Relaxed structures from a DFT study of GeCl4 adsorbed on β-Si3N4(0001) with 6.0 NH2 and 6.0 NH per nm²

They can include metastable forms and reference structures, such as a clean host or a free molecule. Learned potentials proposed many of the starting structures, and made any amorphous part.

A slab (Cl4GeH45N69Si45), relaxed in r2SCAN+rVV10 with the first 60 atoms held:
164
Lattice="13.1581 0 0 -6.5791 11.3953 0 0 0 30" pbc="T T F"
H 10.907 0.976 5
H 6.859 1.361 5
H 1.971 1.461 5
H 4.328 4.775 5
H 0.28 5.159 5
H 8.55 5.26 5
H -2.251 8.573 5
H 6.859 8.957 5
H 1.971 9.058 5
H 4.546 1.866 5.36
H -0.657 2.727 5.36
H 9.268 3.005 5.359
H -2.033 5.664 5.36
H 5.922 6.525 5.36
H 2.689 6.803 5.359
H 4.546 9.463 5.36
H -0.657 10.323 5.36
H -3.89 10.602 5.359
N 8.772 0 6.197
Si 10.487 0.212 6.197
Si 7.731 1.379 6.197
Si 1.52 2.207 6.197
N -0.203 2.392 6.197
N 4.609 2.426 6.197
N 8.752 2.779 6.197
N 2.193 3.798 6.197
Si 3.908 4.011 6.197
Si 1.152 5.177 6.197
Si 8.099 6.006 6.197
N -1.97 6.225 6.197
N 6.376 6.191 6.197
N 2.173 6.577 6.197
N -4.386 7.597 6.197
Si -2.672 7.809 6.197
Si 7.731 8.975 6.197
Si 1.52 9.804 6.197
N -0.203 9.989 6.197
N 4.609 10.023 6.197
N -4.406 10.375 6.197
N 4.386 0 7.649
N 10.985 1.02 7.649
N 1.97 1.372 7.649
N 6.782 1.406 7.649
Si 5.059 1.591 7.649
Si -1.152 2.42 7.649
Si 9.251 3.586 7.649
N -2.193 3.799 7.649
N 4.406 4.818 7.649
N 0.203 5.205 7.649
N 8.549 5.171 7.649
Si -1.52 5.389 7.649
Si 5.427 6.218 7.649
Si 2.672 7.384 7.649
N 4.386 7.597 7.649
N -2.173 8.617 7.649
N 1.97 8.969 7.649
N 6.782 9.003 7.649
Si 5.059 9.188 7.649
Si -1.152 10.017 7.649
Si -3.908 11.183 7.649
N 8.774 0 9.118
Si 10.492 0.205 9.104
Si 7.743 1.39 9.103
Si 1.501 2.21 9.104
N -0.219 2.385 9.1
N 4.614 2.411 9.102
N 8.762 2.793 9.093
N 2.191 3.793 9.123
Si 3.91 4.003 9.105
Si 1.16 5.189 9.104
Si 8.083 6.002 9.102
N -1.96 6.215 9.097
N 6.359 6.193 9.096
N 2.183 6.589 9.091
N 8.768 7.596 9.124
Si -2.668 7.795 9.098
Si 7.732 8.976 9.097
Si 1.51 9.806 9.101
N -0.22 9.985 9.095
N 4.618 10.014 9.091
N -4.393 10.38 9.1
Si -3.879 11.228 10.506
N 10.989 1.002 10.557
N 1.946 1.369 10.572
N 6.808 1.411 10.559
Si 5.099 1.603 10.564
Si -1.16 2.402 10.57
Si 9.256 3.604 10.553
N -2.184 3.799 10.647
N 4.39 4.812 10.553
N 0.224 5.221 10.553
N 8.538 5.177 10.551
Si -1.489 5.383 10.557
Si 5.406 6.205 10.555
Si 2.662 7.4 10.556
N 4.384 7.6 10.643
N -2.203 8.62 10.554
N 1.949 8.974 10.551
N 6.786 9.026 10.552
Si 5.054 9.188 10.554
Si -1.154 9.999 10.556
N 4.398 0.004 10.655
N 4.595 2.485 11.931
N 8.755 2.743 11.933
N 6.427 6.217 11.925
N -1.998 6.26 11.931
N 2.164 6.541 11.935
N -0.162 10.007 11.943
N 4.566 10.054 11.938
Si 10.472 0.232 12.03
Si 7.745 1.373 12.03
Si 1.532 2.239 12.041
N -0.157 2.397 11.956
Si 3.895 4.043 12.036
Si 1.136 5.181 12.039
Si 8.118 5.99 12.022
Si -2.675 7.808 12.015
Si 7.663 8.878 12.018
Si 1.539 9.801 12.023
N -4.397 10.328 11.988
N 2.188 11.388 12.148
N 2.188 3.815 12.15
N 8.772 7.595 12.15
H -3.543 10.061 12.53
H 9.5 2.707 12.628
H 2.889 6.534 12.65
H 4.152 9.423 12.626
H -0.523 10.665 12.63
H -4.808 11.067 12.613
H -0.542 2.988 12.69
H -2.327 5.631 12.661
H 6.031 6.772 12.679
H 4.712 1.964 12.793
H 3.054 0.992 13.194
N 10.856 1.125 13.436
N 2.083 1.248 13.362
N 0.172 5.144 13.44
N 8.68 5.199 13.437
N -2.324 8.777 13.383
N 6.731 8.946 13.44
N 2.104 8.989 13.43
N 6.811 1.346 13.462
N 4.327 4.911 13.451
H 6.041 9.678 13.53
H 8.399 4.247 13.615
H 1.774 8.056 13.626
H -1.387 9.087 13.583
H 11.803 1.326 13.724
H 5.306 5.044 13.657
H -0.435 5.906 13.687
H 6.322 2.146 13.83
H 7.08 0.732 14.214
H 10.287 0.926 14.247
H 0.464 4.595 14.237
H -2.859 8.653 14.23
H 3.825 4.617 14.282
H 8.689 5.749 14.284
H 7.239 8.828 14.307
H 2.148 9.547 14.271
Cl 4.192 0.307 15.132
Ge 2.067 1.36 15.205
Cl 0.039 2.408 15.323
Cl 2.996 3.043 16.255
Cl -5.298 11.03 16.283

A slab (Cl4GeH45N69Si45), relaxed in r2SCAN+rVV10 with the first 60 atoms held:
164
Lattice="13.1581 0 0 -6.5791 11.3953 0 0 0 30" pbc="T T F"
H 10.907 0.976 5
H 6.859 1.361 5
H 1.971 1.461 5
H 4.328 4.775 5
H 0.28 5.159 5
H 8.55 5.26 5
H -2.251 8.573 5
H 6.859 8.957 5
H 1.971 9.058 5
H 4.546 1.866 5.36
H -0.657 2.727 5.36
H 9.268 3.005 5.359
H -2.033 5.664 5.36
H 5.922 6.525 5.36
H 2.689 6.803 5.359
H 4.546 9.463 5.36
H -0.657 10.323 5.36
H -3.89 10.602 5.359
N 8.772 0 6.197
Si 10.487 0.212 6.197
Si 7.731 1.379 6.197
Si 1.52 2.207 6.197
N -0.203 2.392 6.197
N 4.609 2.426 6.197
N 8.752 2.779 6.197
N 2.193 3.798 6.197
Si 3.908 4.011 6.197
Si 1.152 5.177 6.197
Si 8.099 6.006 6.197
N -1.97 6.225 6.197
N 6.376 6.191 6.197
N 2.173 6.577 6.197
N -4.386 7.597 6.197
Si -2.672 7.809 6.197
Si 7.731 8.975 6.197
Si 1.52 9.804 6.197
N -0.203 9.989 6.197
N 4.609 10.023 6.197
N -4.406 10.375 6.197
N 4.386 0 7.649
N 10.985 1.02 7.649
N 1.97 1.372 7.649
N 6.782 1.406 7.649
Si 5.059 1.591 7.649
Si -1.152 2.42 7.649
Si 9.251 3.586 7.649
N -2.193 3.799 7.649
N 4.406 4.818 7.649
N 0.203 5.205 7.649
N 8.549 5.171 7.649
Si -1.52 5.389 7.649
Si 5.427 6.218 7.649
Si 2.672 7.384 7.649
N 4.386 7.597 7.649
N -2.173 8.617 7.649
N 1.97 8.969 7.649
N 6.782 9.003 7.649
Si 5.059 9.188 7.649
Si -1.152 10.017 7.649
Si -3.908 11.183 7.649
Si 10.489 0.203 9.101
Si 7.738 1.388 9.102
Si 1.501 2.207 9.103
N -0.222 2.391 9.095
N 4.622 2.418 9.101
N 8.757 2.791 9.093
N 2.194 3.798 9.126
Si 3.91 3.998 9.092
Si 1.153 5.184 9.102
Si 8.091 6.006 9.101
N -1.962 6.211 9.095
N 6.363 6.187 9.091
N 2.186 6.583 9.101
N -4.384 7.596 9.125
Si -2.663 7.798 9.103
Si 7.743 8.988 9.101
Si 1.507 9.803 9.108
N -0.22 9.988 9.098
N 4.617 10.012 9.095
N -4.397 10.393 9.096
N 2.191 11.393 9.122
N 0.208 5.187 10.55
Si 5.417 6.221 10.538
Si 5.083 9.188 10.549
N 10.985 0.999 10.555
N 1.95 1.386 10.557
N 6.8 1.42 10.558
Si 5.087 1.593 10.564
Si -1.171 2.407 10.556
Si 9.239 3.597 10.558
N 10.955 3.796 10.646
N 4.401 4.812 10.554
N 8.517 5.169 10.556
Si -1.508 5.38 10.556
Si 2.667 7.399 10.561
N 4.391 7.602 10.633
N -2.173 8.603 10.556
N 1.956 8.977 10.569
N 6.801 9.007 10.553
Si -1.169 10.008 10.559
Si -3.912 11.211 10.556
N 4.388 0.013 10.654
N -0.173 2.41 11.938
N 8.743 2.729 11.941
N -2.021 6.253 11.932
N -0.174 10.013 11.948
N 4.573 10.052 11.932
N -4.408 10.333 11.928
Si 10.479 0.227 12.025
Si 7.727 1.359 12.028
Si 1.515 2.191 12.036
N 4.596 2.477 11.961
Si 3.85 3.992 11.969
Si 1.126 5.169 12.026
Si 8.124 6.003 12.022
N 6.408 6.24 11.952
N 2.179 6.521 11.95
Si -2.688 7.826 12.021
Si 7.737 8.973 12.018
Si 1.518 9.82 12.031
N 2.202 11.393 12.144
N 2.177 3.796 12.173
N 8.764 7.593 12.163
H 6.145 7.038 12.542
H 9.486 2.71 12.638
H -0.522 3.056 12.643
H -2.417 5.624 12.629
H -3.679 10.325 12.639
H -0.501 10.716 12.612
H 4.233 1.848 12.676
H 2.076 7.193 12.722
H 4.453 9.433 12.724
H 5.364 5.367 13.071
H 3.836 5.926 13.134
N 4.387 5.073 13.338
N 10.905 1.1 13.443
N 6.753 1.236 13.436
N 2.061 1.376 13.429
N 0.151 5.122 13.434
N 8.662 5.174 13.429
N -2.28 8.727 13.43
N 6.757 8.904 13.427
N 1.846 8.926 13.467
H 1.754 0.441 13.637
H 11.874 1.307 13.633
H 8.332 4.23 13.571
H -0.535 5.848 13.571
H -1.324 9.004 13.585
H 6.116 1.967 13.716
H 6.187 9.688 13.7
H 1.068 8.59 14.014
H 2.659 9.035 14.053
H 7.223 0.855 14.245
H 7.125 8.428 14.237
H 10.399 0.858 14.283
H 2.289 1.912 14.253
H 0.647 4.907 14.291
H 8.56 5.706 14.284
H -2.741 8.452 14.285
Cl 4.296 7.322 15.194
Cl 4.417 2.736 15.329
Ge 4.346 4.996 15.275
Cl 6.294 5.108 16.236
Cl 2.403 4.995 16.252

A slab (Cl4GeH45N69Si45), relaxed in r2SCAN+rVV10 with the first 60 atoms held:
164
Lattice="13.1581 0 0 -6.5791 11.3953 0 0 0 30" pbc="T T F"
H 10.907 0.976 5
H 6.859 1.361 5
H 1.971 1.461 5
H 4.328 4.775 5
H 0.28 5.159 5
H 8.55 5.26 5
H -2.251 8.573 5
H 6.859 8.957 5
H 1.971 9.058 5
H 4.546 1.866 5.36
H -0.657 2.727 5.36
H 9.268 3.005 5.359
H -2.033 5.664 5.36
H 5.922 6.525 5.36
H 2.689 6.803 5.359
H 4.546 9.463 5.36
H -0.657 10.323 5.36
H -3.89 10.602 5.359
N 8.772 0 6.197
Si 10.487 0.212 6.197
Si 7.731 1.379 6.197
Si 1.52 2.207 6.197
N -0.203 2.392 6.197
N 4.609 2.426 6.197
N 8.752 2.779 6.197
N 2.193 3.798 6.197
Si 3.908 4.011 6.197
Si 1.152 5.177 6.197
Si 8.099 6.006 6.197
N -1.97 6.225 6.197
N 6.376 6.191 6.197
N 2.173 6.577 6.197
N -4.386 7.597 6.197
Si -2.672 7.809 6.197
Si 7.731 8.975 6.197
Si 1.52 9.804 6.197
N -0.203 9.989 6.197
N 4.609 10.023 6.197
N -4.406 10.375 6.197
N 4.386 0 7.649
N 10.985 1.02 7.649
N 1.97 1.372 7.649
N 6.782 1.406 7.649
Si 5.059 1.591 7.649
Si -1.152 2.42 7.649
Si 9.251 3.586 7.649
N -2.193 3.799 7.649
N 4.406 4.818 7.649
N 0.203 5.205 7.649
N 8.549 5.171 7.649
Si -1.52 5.389 7.649
Si 5.427 6.218 7.649
Si 2.672 7.384 7.649
N 4.386 7.597 7.649
N -2.173 8.617 7.649
N 1.97 8.969 7.649
N 6.782 9.003 7.649
Si 5.059 9.188 7.649
Si -1.152 10.017 7.649
Si -3.908 11.183 7.649
N 8.773 0 9.123
Si 10.492 0.199 9.1
Si 7.74 1.39 9.102
Si 1.506 2.211 9.094
N -0.218 2.388 9.1
N 4.609 2.411 9.101
N 8.761 2.793 9.094
N 2.191 3.798 9.133
Si 3.912 4.003 9.104
Si 1.158 5.193 9.105
Si 8.084 6.007 9.102
N -1.958 6.211 9.097
N 6.359 6.187 9.095
N 2.183 6.589 9.093
N -4.387 7.598 9.126
Si -2.666 7.795 9.101
Si 7.736 8.986 9.103
Si 1.507 9.805 9.101
N -0.219 9.989 9.094
N 4.617 10.01 9.093
N -4.403 10.393 9.095
N 10.989 0.999 10.554
N 1.959 1.381 10.562
N 6.797 1.413 10.555
Si 5.08 1.585 10.558
Si -1.169 2.402 10.561
Si 9.251 3.609 10.553
N 4.395 4.808 10.556
N 0.224 5.219 10.564
N 8.538 5.181 10.554
Si -1.497 5.388 10.562
Si 5.414 6.207 10.556
Si 2.671 7.401 10.554
N 4.388 7.599 10.643
N -2.177 8.602 10.553
N 1.947 8.968 10.551
N 6.795 9.025 10.557
Si 5.074 9.186 10.556
Si -1.163 9.999 10.554
Si -3.906 11.191 10.552
N -2.185 3.799 10.651
N -2.192 11.392 10.651
N 4.559 2.458 11.932
N 8.753 2.734 11.927
N 6.426 6.219 11.931
N -2.014 6.26 11.936
N 2.183 6.53 11.937
N -0.164 10.003 11.938
N 4.566 10.051 11.937
N -4.404 10.333 11.949
Si 10.464 0.222 12.016
Si 7.742 1.365 12.012
Si 1.524 2.268 11.97
N -0.16 2.401 11.956
Si 3.914 4.039 12.037
Si 1.139 5.187 12.043
Si 8.12 6.011 12.021
Si -2.684 7.826 12.021
Si 7.714 8.961 12.025
Si 1.532 9.795 12.018
N 2.183 11.381 12.146
N 2.198 3.81 12.202
N -4.389 7.606 12.175
H 9.503 2.688 12.618
H -2.406 5.628 12.634
H 2.923 6.509 12.638
H 6.075 6.873 12.63
H 4.156 9.419 12.624
H -3.617 10.203 12.591
H -0.53 10.643 12.638
H -0.514 3.052 12.658
H 4.734 1.967 12.801
H 2.941 0.946 13.327
H 1.426 0.408 13.407
N 10.84 1.133 13.414
N 6.797 1.342 13.448
N 4.366 4.913 13.438
N 0.148 5.122 13.431
N 8.687 5.189 13.425
N -2.266 8.747 13.42
N 6.726 8.909 13.435
N 2.096 8.98 13.428
N 1.981 1.272 13.462
H 8.397 4.235 13.578
H 5.343 5.124 13.573
H -0.524 5.852 13.604
H 1.779 8.039 13.608
H -1.292 8.935 13.603
H 6.039 9.637 13.572
H 11.792 1.355 13.659
H 6.378 2.191 13.798
H 7.177 0.815 14.22
H 10.319 0.891 14.245
H 3.922 4.62 14.299
H 0.541 4.747 14.283
H 8.666 5.724 14.282
H -2.757 8.498 14.267
H 7.211 8.698 14.296
H 2.119 9.531 14.274
Cl 4.277 1.366 15.273
Ge 2.034 1.8 15.379
Cl -0.149 2.318 15.383
Cl 2.482 3.799 16.163
Cl 1.702 0.022 16.579

A slab (Cl4GeH45N69Si45), relaxed in r2SCAN+rVV10 with the first 60 atoms held:
164
Lattice="13.1581 0 0 -6.5791 11.3953 0 0 0 30" pbc="T T F"
H 10.907 0.976 5
H 6.859 1.361 5
H 1.971 1.461 5
H 4.328 4.775 5
H 0.28 5.159 5
H 8.55 5.26 5
H -2.251 8.573 5
H 6.859 8.957 5
H 1.971 9.058 5
H 4.546 1.866 5.36
H -0.657 2.727 5.36
H 9.268 3.005 5.359
H -2.033 5.664 5.36
H 5.922 6.525 5.36
H 2.689 6.803 5.359
H 4.546 9.463 5.36
H -0.657 10.323 5.36
H -3.89 10.602 5.359
N 8.772 0 6.197
Si 10.487 0.212 6.197
Si 7.731 1.379 6.197
Si 1.52 2.207 6.197
N -0.203 2.392 6.197
N 4.609 2.426 6.197
N 8.752 2.779 6.197
N 2.193 3.798 6.197
Si 3.908 4.011 6.197
Si 1.152 5.177 6.197
Si 8.099 6.006 6.197
N -1.97 6.225 6.197
N 6.376 6.191 6.197
N 2.173 6.577 6.197
N -4.386 7.597 6.197
Si -2.672 7.809 6.197
Si 7.731 8.975 6.197
Si 1.52 9.804 6.197
N -0.203 9.989 6.197
N 4.609 10.023 6.197
N -4.406 10.375 6.197
N 4.386 0 7.649
N 10.985 1.02 7.649
N 1.97 1.372 7.649
N 6.782 1.406 7.649
Si 5.059 1.591 7.649
Si -1.152 2.42 7.649
Si 9.251 3.586 7.649
N -2.193 3.799 7.649
N 4.406 4.818 7.649
N 0.203 5.205 7.649
N 8.549 5.171 7.649
Si -1.52 5.389 7.649
Si 5.427 6.218 7.649
Si 2.672 7.384 7.649
N 4.386 7.597 7.649
N -2.173 8.617 7.649
N 1.97 8.969 7.649
N 6.782 9.003 7.649
Si 5.059 9.188 7.649
Si -1.152 10.017 7.649
Si -3.908 11.183 7.649
N 8.772 0 9.131
Si 10.493 0.2 9.101
Si 7.738 1.39 9.102
Si 1.506 2.208 9.102
N -0.219 2.392 9.095
N 4.618 2.413 9.095
N 8.76 2.792 9.095
N 2.193 3.799 9.131
Si 3.914 3.998 9.102
Si 1.159 5.189 9.101
Si 8.085 6.007 9.101
N -1.962 6.211 9.095
N 6.36 6.19 9.095
N 2.181 6.59 9.094
N -4.386 7.597 9.131
Si -2.665 7.797 9.102
Si 7.738 8.988 9.102
Si 1.506 9.805 9.102
N -0.219 9.988 9.095
N 4.617 10.01 9.095
N -4.399 10.39 9.095
N 10.989 1.003 10.556
N 1.953 1.378 10.557
N 6.795 1.418 10.557
Si 5.076 1.587 10.557
Si -1.163 2.408 10.557
Si 9.246 3.602 10.557
N 4.412 4.801 10.556
N 0.216 5.218 10.555
N 8.532 5.176 10.555
Si -1.504 5.386 10.557
Si 5.416 6.207 10.556
Si 2.668 7.401 10.555
N 4.387 7.597 10.647
N -2.17 8.6 10.557
N 1.952 8.973 10.556
N 6.795 9.017 10.556
Si 5.075 9.184 10.556
Si -1.164 10.004 10.557
Si -3.912 11.199 10.557
N 4.386 0 10.65
N -2.193 3.799 10.651
N -0.156 2.419 11.939
N 4.566 2.453 11.94
N 8.751 2.725 11.939
N 6.421 6.219 11.937
N -2.016 6.252 11.939
N 2.177 6.523 11.936
N -0.159 10.011 11.94
N 4.562 10.049 11.938
N -4.408 10.325 11.94
Si 10.475 0.226 12.017
Si 7.723 1.362 12.02
Si 1.538 2.209 12.021
Si 3.9 4.026 12.02
Si 1.148 5.161 12.016
Si 8.116 6.01 12.017
Si -2.682 7.824 12.02
Si 7.722 8.961 12.02
Si 1.536 9.804 12.02
N 2.195 3.798 12.184
N -4.387 7.599 12.184
N 2.192 11.394 12.184
H 4.151 1.82 12.622
H 9.505 2.684 12.624
H -0.497 3.094 12.624
H -2.43 5.62 12.623
H 2.933 6.48 12.619
H 6.081 6.896 12.62
H 4.146 9.416 12.62
H -3.653 10.284 12.623
H -0.502 10.685 12.624
N 10.919 1.131 13.421
N 6.726 1.29 13.431
N 2.099 1.382 13.432
N 4.337 4.927 13.428
N 0.144 5.099 13.421
N 8.678 5.173 13.42
N -2.245 8.723 13.431
N 6.722 8.889 13.428
N 2.098 8.972 13.428
H -0.517 5.852 13.547
H 1.783 0.435 13.585
H 11.9 1.327 13.555
H 6.062 2.035 13.583
H 8.355 4.225 13.555
H 5.316 5.134 13.569
H 1.785 8.022 13.564
H -1.267 8.92 13.583
H 6.056 9.635 13.569
H 10.485 0.817 14.278
H 7.211 1.039 14.28
H 2.074 1.928 14.281
H 3.897 4.615 14.282
H 0.636 4.894 14.279
H 8.624 5.706 14.277
H -2.704 8.424 14.28
H 7.215 8.665 14.282
H 2.043 9.508 14.282
Cl -0.523 2.683 16.066
Cl 9.171 2.944 16.07
Cl -2.028 5.815 16.062
Ge -2.179 3.816 16.741
Cl -2.178 3.821 18.86
